Relaxed structures: Fm-3m Cu(100) on P2/c Lu2WO6(001)

6 cells of Cu(100) on 1 of Lu2WO6(001), with [011] along [010]; the film is strained by +3.2% and −1.6% in the plane and −1.1% along its normal. The learned potential PET-MAD placed the film on the substrate, for up to three pairs of terminations. DFT then relaxed up to 6 Å on each side of the interface, with the rest of the substrate held and the rest of the film rigid, and the same atoms of each slab alone.

The interface (Cu42Lu16O48W8), relaxed in r2SCAN+rVV10:
114
Lattice="5.2086 0 0 0 7.4543 0 0 0 46.08" pbc="T T F"
O 1.168 1.781 6.743
O 5.042 6.751 6.886
O 3.694 3.152 6.991
Lu 1.858 3.941 7.122
O 2.34 6.14 7.15
W 1.247 0.182 7.522
O 0.281 4.489 8.651
O 2.74 0.702 8.758
Lu 3.921 6.093 8.781
Lu 4.202 2.48 8.871
O 0.215 0.376 9.109
O 2.709 4.088 9.184
O 0.749 2.714 10.395
W 1.251 4.483 10.427
O 2.399 6.123 10.486
Lu 1.681 0.713 10.782
O 5.024 5.592 10.819
O 3.381 2.053 11.097
O 1.823 4.286 12.188
O 0.165 0.738 12.374
Lu 3.568 5.606 12.477
O 2.797 0.177 12.747
W 3.932 1.838 12.844
O 4.481 3.596 12.844
O 2.504 2.248 14.1
O 5.023 5.966 14.055
Lu 1.242 0.15 14.315
Lu 0.957 3.877 14.315
O 2.504 5.506 14.531
O 5.023 1.788 14.575
O 4.481 4.158 15.786
W 3.932 5.916 15.786
O 2.797 0.123 15.883
Lu 3.568 2.148 16.153
O 0.165 7.016 16.257
O 1.823 3.468 16.442
O 3.386 5.717 17.554
O 5.043 2.169 17.739
Lu 1.641 7.037 17.843
O 2.411 1.608 18.112
W 1.277 3.269 18.209
O 0.727 5.027 18.21
O 0.185 7.397 19.42
O 2.705 3.679 19.465
Lu 3.966 1.581 19.68
Lu 4.252 5.308 19.68
O 0.185 3.219 19.941
O 2.705 6.937 19.896
O 2.411 1.554 21.249
O 0.727 5.589 21.151
W 1.277 7.347 21.152
Lu 1.641 3.579 21.518
O 5.043 0.992 21.622
O 3.386 4.899 21.807
O 1.822 7.145 22.912
O 0.157 3.573 23.111
Lu 3.554 1.01 23.203
O 2.795 3.042 23.483
W 3.947 4.713 23.551
O 4.469 6.47 23.586
O 5.007 1.336 24.842
O 2.516 5.093 24.815
Lu 1.231 3.022 25.06
O 2.465 0.959 25.24
Lu 0.96 6.735 25.174
O 5.057 4.711 25.271
W 3.862 1.461 26.486
O 2.699 3.001 26.722
O 4.49 7.101 26.675
Lu 3.562 5.078 26.765
O 0.001 2.622 26.944
O 1.823 6.178 27.173
Cu 2.042 0.102 28.636
Cu 2.19 2.589 28.74
Cu 4.588 0.044 28.774
Cu 4.807 2.605 28.875
Cu 1.834 5.087 28.954
Cu 4.586 5.041 29.24
Cu 0.822 1.31 30.537
Cu 3.371 1.317 30.515
Cu 3.256 3.765 30.65
Cu 3.23 6.351 30.644
Cu 0.774 3.755 30.683
Cu 0.699 6.384 30.678
Cu 2.027 0.106 32.41
Cu 4.609 0.103 32.391
Cu 2.043 2.543 32.418
Cu 4.63 2.555 32.368
Cu 2.003 5.063 32.404
Cu 4.609 5.055 32.38
Cu 0.716 1.328 34.164
Cu 3.321 1.328 34.164
Cu 0.716 3.813 34.164
Cu 3.321 3.813 34.164
Cu 0.716 6.297 34.164
Cu 3.321 6.297 34.164
Cu 2.019 0.086 35.898
Cu 4.623 0.086 35.898
Cu 2.019 2.571 35.898
Cu 4.623 2.571 35.898
Cu 2.019 5.056 35.898
Cu 4.623 5.056 35.898
Cu 0.716 1.327 37.658
Cu 3.32 1.327 37.658
Cu 0.716 3.811 37.658
Cu 3.32 3.811 37.658
Cu 0.716 6.296 37.658
Cu 3.32 6.296 37.658
Cu 2.019 0.084 39.355
Cu 4.623 0.084 39.355
Cu 2.019 2.569 39.355
Cu 4.623 2.569 39.355
Cu 2.019 5.054 39.355
Cu 4.623 5.054 39.355

The strained slab of Fm-3m Cu(100) alone (Cu42), relaxed in r2SCAN+rVV10:
42
Lattice="5.2086 0 0 0 7.4543 0 0 0 24" pbc="T T F"
Cu 2.03 0.06 6.778
Cu 4.634 0.061 6.778
Cu 2.034 2.545 6.778
Cu 4.639 2.546 6.778
Cu 2.031 5.03 6.778
Cu 4.635 5.03 6.778
Cu 0.73 1.303 8.476
Cu 3.334 1.303 8.476
Cu 0.73 3.788 8.475
Cu 3.335 3.788 8.476
Cu 0.728 6.273 8.475
Cu 3.333 6.273 8.476
Cu 2.032 0.06 10.239
Cu 4.636 0.061 10.239
Cu 2.032 2.546 10.238
Cu 4.636 2.545 10.239
Cu 2.031 5.03 10.238
Cu 4.636 5.03 10.239
Cu 0.73 1.303 12
Cu 3.334 1.303 12
Cu 0.73 3.788 12
Cu 3.334 3.788 12
Cu 0.73 6.273 12
Cu 3.334 6.273 12
Cu 2.032 0.061 13.733
Cu 4.636 0.061 13.733
Cu 2.032 2.546 13.733
Cu 4.636 2.546 13.733
Cu 2.032 5.031 13.733
Cu 4.636 5.031 13.733
Cu 0.729 1.302 15.493
Cu 3.333 1.302 15.493
Cu 0.729 3.786 15.493
Cu 3.333 3.786 15.493
Cu 0.729 6.271 15.493
Cu 3.333 6.271 15.493
Cu 2.032 0.059 17.19
Cu 4.636 0.059 17.19
Cu 2.032 2.544 17.19
Cu 4.636 2.544 17.19
Cu 2.032 5.029 17.19
Cu 4.636 5.029 17.19

The interface (Cu42Lu16O48W8), relaxed in r2SCAN+rVV10:
114
Lattice="5.2086 0 0 0 7.4543 0 0 0 48" pbc="T T F"
O 2.037 0.87 7.003
O 0.066 6.546 8.166
W 1.328 0.436 8.493
Lu 1.212 4.472 8.49
O 0.496 2.238 8.566
O 2.45 6.17 8.583
O 2.64 0.897 9.887
O 5.128 4.483 10.048
Lu 3.919 6.3 10.086
Lu 4.263 2.369 10.292
O 2.451 4.023 10.256
O 0.094 0.431 10.459
W 1.252 4.483 11.723
O 0.687 2.741 11.765
O 2.458 6.103 11.751
Lu 1.588 0.678 11.989
O 5.108 5.643 12.178
O 3.339 2.046 12.367
O 1.823 4.286 13.461
O 0.165 0.738 13.646
Lu 3.568 5.606 13.749
O 2.797 0.177 14.019
W 3.932 1.838 14.116
O 4.481 3.596 14.116
O 5.023 5.966 15.327
O 2.504 2.248 15.372
Lu 1.242 0.15 15.587
Lu 0.957 3.877 15.587
O 5.023 1.788 15.848
O 2.504 5.506 15.803
O 4.481 4.158 17.058
W 3.932 5.916 17.058
O 2.797 0.123 17.155
Lu 3.568 2.148 17.425
O 0.165 7.016 17.529
O 1.823 3.468 17.714
O 3.386 5.717 18.826
O 5.043 2.169 19.011
Lu 1.641 7.037 19.115
O 2.411 1.608 19.384
W 1.277 3.269 19.481
O 0.727 5.027 19.482
O 2.705 3.679 20.737
O 0.185 7.397 20.692
Lu 3.966 1.581 20.953
Lu 4.252 5.308 20.953
O 0.185 3.219 21.213
O 2.705 6.937 21.168
O 0.727 5.589 22.423
W 1.277 7.347 22.424
O 2.411 1.554 22.521
Lu 1.641 3.579 22.79
O 5.043 0.992 22.894
O 3.386 4.899 23.079
O 1.855 7.118 24.16
O 0.145 3.599 24.387
Lu 3.565 1.04 24.486
O 2.751 3.093 24.779
W 3.939 4.691 24.848
O 4.487 6.452 24.807
O 5.054 1.353 26.024
Lu 0.945 6.768 26.19
O 2.619 5.206 26.252
O 2.516 0.849 26.446
Lu 1.297 2.933 26.452
O 5.163 4.658 26.572
O 3.041 3.017 27.717
W 3.927 1.29 27.782
O 4.726 6.964 27.843
Lu 3.807 4.991 28.124
O 0.192 2.207 28.415
O 2.877 0.728 29.149
Cu 0.147 2.032 30.489
Cu 2.611 6.841 30.561
Cu 0.047 6.896 30.572
Cu 2.675 2.017 30.65
Cu 2.646 4.45 30.689
Cu 0.062 4.488 30.652
Cu 1.33 0.726 32.303
Cu 3.998 0.727 32.304
Cu 1.35 3.186 32.349
Cu 4 3.188 32.329
Cu 3.959 5.722 32.344
Cu 1.347 5.722 32.353
Cu 0.058 1.963 34.114
Cu 2.669 1.961 34.085
Cu 2.663 4.449 34.086
Cu 0.057 4.453 34.086
Cu 0.053 6.942 34.111
Cu 2.659 6.95 34.086
Cu 1.359 0.726 35.857
Cu 3.964 0.726 35.857
Cu 1.359 3.21 35.857
Cu 3.964 3.21 35.857
Cu 1.359 5.695 35.857
Cu 3.964 5.695 35.857
Cu 0.057 1.968 37.59
Cu 2.662 1.968 37.59
Cu 0.057 4.453 37.59
Cu 2.662 4.453 37.59
Cu 0.057 6.938 37.59
Cu 2.662 6.938 37.59
Cu 1.359 0.724 39.35
Cu 3.963 0.724 39.35
Cu 1.359 3.209 39.35
Cu 3.963 3.209 39.35
Cu 1.359 5.694 39.35
Cu 3.963 5.694 39.35
Cu 0.057 1.967 41.048
Cu 2.662 1.967 41.048
Cu 0.057 4.451 41.048
Cu 2.662 4.451 41.048
Cu 0.057 6.936 41.048
Cu 2.662 6.936 41.048
